Relaxed structures from a DFT study of one Sn atom on free-standing monolayer 1T-PtSe2 with one Pt vacancy

They can include metastable forms and reference structures, such as a clean host or a free molecule. Learned potentials proposed many of the starting structures, and made any amorphous part.

A slab (Pt15Se32Sn), relaxed in r2SCAN+rVV10:
48
Lattice="14.737 0 0 -7.3685 12.7626 0 0 0 17" pbc="T T F"
Se 1.927 1.066 6.484
Se 12.817 1.066 6.484
Se 5.5 0.989 6.562
Se 9.244 0.989 6.562
Se 0.004 4.176 6.614
Se 3.677 4.151 6.581
Se 7.372 4.174 6.593
Se 11.067 4.151 6.581
Se -1.837 7.37 6.587
Se 1.844 7.37 6.587
Se 5.56 7.423 6.642
Se 9.184 7.423 6.642
Se -3.763 10.536 6.617
Se 0.004 10.55 6.563
Se 3.771 10.536 6.617
Se 7.372 12.442 6.865
Pt 1.838 3.107 7.948
Pt 5.526 3.106 7.913
Pt 9.219 3.106 7.913
Pt 12.907 3.107 7.948
Pt 0.004 6.311 7.921
Pt 3.683 6.3 7.91
Pt 7.372 6.303 7.948
Pt 11.062 6.3 7.91
Pt -1.861 9.496 7.904
Pt 1.868 9.496 7.904
Pt -3.703 12.687 7.918
Pt 0.004 12.68 7.878
Pt 3.71 12.687 7.918
Pt 5.541 9.457 8.032
Pt 9.203 9.457 8.032
Se 7.372 2.039 9.221
Se -1.842 5.24 9.242
Se 1.849 5.24 9.242
Se 5.519 5.229 9.245
Se 9.225 5.229 9.245
Se 0.004 8.444 9.241
Se -1.85 11.641 9.199
Se 1.857 11.641 9.199
Se 3.69 2.045 9.254
Se 11.055 2.045 9.254
Se -3.561 8.354 9.307
Se 3.568 8.354 9.307
Se 7.372 8.422 9.294
Se 0.004 2.406 9.51
Se -5.21 11.44 9.498
Se 5.218 11.44 9.498
Sn 7.372 12.668 10.516

A slab (Pt15Se32Sn), relaxed in r2SCAN+rVV10:
48
Lattice="14.737 0 0 -7.3685 12.7626 0 0 0 17" pbc="T T F"
Se 1.91 0.935 6.916
Se 12.82 0.934 6.916
Se 5.491 1.086 6.871
Se 9.238 1.086 6.871
Se -0.004 4.17 6.902
Se 3.656 4.204 6.871
Se 11.074 4.204 6.871
Se 7.365 4.3 6.873
Se -1.829 7.439 6.861
Se 1.822 7.439 6.861
Se 5.547 7.566 6.871
Se 9.183 7.566 6.871
Se -3.656 10.646 6.93
Se -0.004 10.63 6.874
Se 3.649 10.646 6.93
Sn 7.365 11.756 7.664
Pt 3.699 6.4 8.148
Pt 11.031 6.4 8.148
Pt 7.365 0.012 8.174
Pt 5.526 3.213 8.202
Pt 9.203 3.213 8.202
Pt -0.004 6.34 8.19
Pt 7.365 6.454 8.192
Pt -1.816 9.544 8.228
Pt 1.809 9.544 8.228
Pt 1.825 3.123 8.253
Pt 12.905 3.123 8.253
Pt -5.5 9.676 8.277
Pt 5.493 9.675 8.277
Pt -3.611 12.734 8.3
Pt 3.604 12.734 8.299
Se 7.365 2.145 9.512
Se -1.887 5.299 9.484
Se 1.88 5.299 9.484
Se 5.531 5.362 9.497
Se 9.199 5.362 9.497
Se -0.004 8.448 9.534
Se 7.365 8.6 9.524
Se 3.712 2.13 9.574
Se 11.018 2.13 9.574
Se -3.577 8.424 9.595
Se 3.57 8.424 9.595
Se -1.761 11.677 9.562
Se 1.754 11.677 9.562
Se -0.003 2.452 9.825
Se -4.98 11.429 9.922
Se 4.972 11.428 9.922
Se -0.004 0.055 10.139

A slab (Pt15Se32Sn), relaxed in r2SCAN+rVV10:
48
Lattice="14.737 0 0 -7.3685 12.7626 0 0 0 17" pbc="T T F"
Sn 7.373 10.378 6.888
Se 1.944 1.126 7.256
Se 12.801 1.126 7.256
Se 0.004 4.245 7.349
Se -3.702 10.588 7.344
Se 0.004 10.609 7.34
Se 3.709 10.588 7.344
Se 5.519 1.026 7.358
Se 9.225 1.026 7.358
Se 3.698 4.215 7.351
Se 7.372 4.21 7.373
Se 11.046 4.215 7.35
Se -1.84 7.405 7.367
Se 1.847 7.405 7.367
Se 5.535 7.408 7.377
Se 9.209 7.408 7.377
Se 7.372 12.685 8.518
Pt 5.528 3.149 8.693
Pt 9.216 3.149 8.692
Pt 1.843 3.175 8.678
Pt 12.901 3.174 8.678
Pt 3.674 6.337 8.706
Pt 7.372 6.334 8.705
Pt 11.07 6.337 8.705
Pt 0.004 6.354 8.7
Pt -1.847 9.534 8.678
Pt 1.855 9.534 8.679
Pt 5.543 9.518 8.685
Pt 9.202 9.519 8.686
Pt -3.696 12.728 8.66
Pt 0.004 12.724 8.684
Pt 3.703 12.728 8.66
Se 3.675 2.085 10.007
Se 7.372 2.083 10.018
Se 11.069 2.085 10.007
Se -1.822 5.263 10.024
Se 1.829 5.263 10.024
Se 5.523 5.275 10.025
Se 9.221 5.275 10.025
Se 0.003 8.489 10.012
Se 7.372 8.482 10.002
Se -5.484 11.595 10.009
Se 5.492 11.595 10.009
Se -1.872 11.665 9.994
Se 1.879 11.665 9.994
Se 0.004 2.306 10.099
Se -3.535 8.4 10.112
Se 3.543 8.4 10.112

A slab (Pt15Se32Sn), relaxed in r2SCAN+rVV10:
48
Lattice="14.737 0 0 -7.3685 12.7626 0 0 0 17" pbc="T T F"
Se 1.975 1.142 7.08
Se 12.757 1.142 7.082
Se 7.366 10.481 7.082
Se 5.522 1.064 7.167
Se 9.21 1.064 7.169
Se -0.001 4.265 7.173
Se 3.68 4.254 7.167
Se 7.368 4.256 7.164
Se 11.051 4.253 7.168
Se -1.844 7.447 7.179
Se 1.839 7.446 7.178
Se 9.208 7.449 7.168
Se 5.524 7.45 7.168
Se -3.677 10.632 7.175
Se -0.003 10.635 7.179
Se 3.675 10.632 7.175
Sn -0.002 0.002 8.501
Pt 3.701 0.001 8.499
Pt 7.366 0.001 8.5
Pt 11.032 0.001 8.501
Pt -1.853 3.208 8.499
Pt 1.85 3.208 8.499
Pt 5.527 3.194 8.492
Pt 9.206 3.193 8.494
Pt -0.002 6.385 8.506
Pt 3.682 6.382 8.5
Pt 7.366 6.38 8.493
Pt 11.05 6.382 8.5
Pt -5.519 9.558 8.5
Pt -1.842 9.571 8.508
Pt 1.838 9.571 8.506
Pt 5.515 9.558 8.502
Se 3.691 2.133 9.825
Se 7.366 2.13 9.821
Se 11.043 2.134 9.826
Se -1.844 5.316 9.831
Se 1.839 5.316 9.831
Se 5.525 5.318 9.82
Se 9.207 5.319 9.821
Se -3.688 8.511 9.833
Se -0.001 8.509 9.836
Se 3.683 8.511 9.833
Se 7.367 8.499 9.826
Se -1.847 11.701 9.832
Se 1.842 11.701 9.832
Se -0.002 2.284 9.918
Se -5.394 11.623 9.919
Se 5.389 11.623 9.92

A slab (Pt15Se32Sn), relaxed in r2SCAN+rVV10:
48
Lattice="14.737 0 0 -7.3685 12.7626 0 0 0 17" pbc="T T F"
Se -0.021 0.256 6.66
Se 2.312 1.169 7.162
Se 12.422 1.173 7.158
Se -0.002 4.176 7.35
Se 3.761 4.254 7.409
Se 10.971 4.255 7.408
Se 5.556 1.001 7.476
Se 9.177 1.001 7.475
Se 7.367 4.249 7.488
Se -1.854 7.388 7.481
Se 1.851 7.387 7.481
Se -0.002 10.573 7.497
Se 5.556 7.49 7.588
Se 9.177 7.491 7.589
Se -3.725 10.532 7.559
Se 3.723 10.531 7.558
Pt 1.87 3.111 8.642
Pt 12.863 3.113 8.643
Sn 7.367 11.43 8.71
Pt 5.537 3.151 8.79
Pt 9.196 3.151 8.789
Pt -0.002 6.283 8.757
Pt 3.676 6.324 8.827
Pt 11.057 6.325 8.827
Pt -1.836 9.488 8.84
Pt 1.833 9.488 8.84
Pt -3.645 12.706 8.798
Pt -0.001 12.698 8.834
Pt 3.643 12.706 8.795
Pt 7.367 6.346 8.875
Pt 5.494 9.515 8.995
Pt 9.239 9.517 8.995
Se -0.002 2.105 9.94
Se 3.673 2.095 10.073
Se 7.367 2.079 10.141
Se 11.06 2.095 10.072
Se -1.814 5.162 10.052
Se 1.81 5.16 10.052
Se -0.001 8.386 10.132
Se 5.512 5.249 10.15
Se 9.221 5.249 10.15
Se -1.831 11.622 10.172
Se 1.831 11.623 10.17
Se -3.53 8.35 10.266
Se 3.526 8.349 10.266
Se 7.367 8.432 10.288
Se -5.345 11.677 10.34
Se 5.341 11.677 10.337

A slab (Pt15Se32Sn), relaxed in r2SCAN+rVV10:
48
Lattice="14.737 0 0 -7.3685 12.7626 0 0 0 17" pbc="T T F"
Se -6.556 12.384 6.555
Se 2.382 1.222 7.186
Se -0.063 4.2 7.529
Se 3.71 4.245 7.541
Se 5.599 1.015 7.602
Se 12.616 1.064 7.581
Se 7.37 4.231 7.614
Se 11.004 4.215 7.627
Se -1.871 7.402 7.612
Se 1.823 7.408 7.601
Se -3.707 10.558 7.615
Se 9.181 1 7.689
Se 5.522 7.475 7.662
Se 9.174 7.456 7.655
Se -0.014 10.588 7.66
Se 3.672 10.588 7.691
Pt 1.836 3.137 8.792
Pt 12.844 3.15 8.926
Pt 5.526 3.163 8.912
Pt -0.028 6.317 8.902
Pt 3.66 6.338 8.931
Pt -3.633 12.729 8.871
Pt 9.179 3.157 8.971
Pt 11.029 6.343 8.953
Pt 7.349 6.358 8.96
Pt -1.869 9.508 8.962
Pt 1.824 9.504 8.981
Pt 5.487 9.505 9.034
Pt 9.211 9.507 9
Sn 7.209 12.596 8.989
Pt -0.021 12.705 9.004
Pt 3.595 12.707 9.044
Se 3.659 2.101 10.185
Se 0.017 2.173 10.215
Se 1.804 5.207 10.191
Se 7.329 2.1 10.296
Se 11.015 2.113 10.322
Se -1.847 5.266 10.253
Se 5.5 5.276 10.259
Se 9.186 5.291 10.285
Se -3.608 8.41 10.335
Se -0.022 8.396 10.296
Se 7.358 8.497 10.276
Se -5.435 11.643 10.264
Se -1.896 11.626 10.3
Se 3.533 8.359 10.365
Se 1.773 11.6 10.368
Se 5.338 11.551 10.445

A slab (Pt15Se32Sn), relaxed in r2SCAN+rVV10:
48
Lattice="14.737 0 0 -7.3685 12.7626 0 0 0 17" pbc="T T F"
Se 6.552 12.376 6.554
Se 12.351 1.213 7.186
Se 0.059 4.189 7.529
Se 11.022 4.234 7.541
Se 9.134 1.005 7.602
Se 2.117 1.053 7.58
Se 3.729 4.205 7.626
Se 7.363 4.22 7.614
Se -1.827 7.398 7.601
Se 1.866 7.392 7.611
Se 3.704 10.548 7.615
Se 5.551 0.989 7.689
Se 5.559 7.446 7.654
Se 9.21 7.465 7.662
Se -3.677 10.577 7.692
Se 0.009 10.578 7.659
Pt 12.896 3.127 8.791
Pt 1.889 3.139 8.924
Pt 9.206 3.153 8.912
Pt 0.024 6.306 8.901
Pt 11.073 6.328 8.931
Pt 3.629 12.719 8.871
Pt 5.554 3.147 8.971
Pt 3.704 6.333 8.952
Pt 7.383 6.348 8.96
Pt -1.828 9.494 8.981
Pt 1.865 9.498 8.96
Pt 5.523 9.497 9
Pt 9.245 9.495 9.035
Sn -7.212 12.585 8.988
Pt -3.599 12.697 9.044
Pt 0.017 12.694 9.004
Se 11.074 2.091 10.185
Se -0.021 2.162 10.214
Se -1.808 5.197 10.191
Se 3.717 2.103 10.321
Se 7.403 2.09 10.296
Se 1.843 5.255 10.252
Se 5.546 5.28 10.284
Se 9.233 5.266 10.258
Se 0.019 8.385 10.295
Se 3.603 8.4 10.334
Se 7.375 8.486 10.277
Se 1.892 11.615 10.299
Se 5.432 11.633 10.263
Se -3.537 8.349 10.364
Se -5.343 11.541 10.446
Se -1.777 11.589 10.368
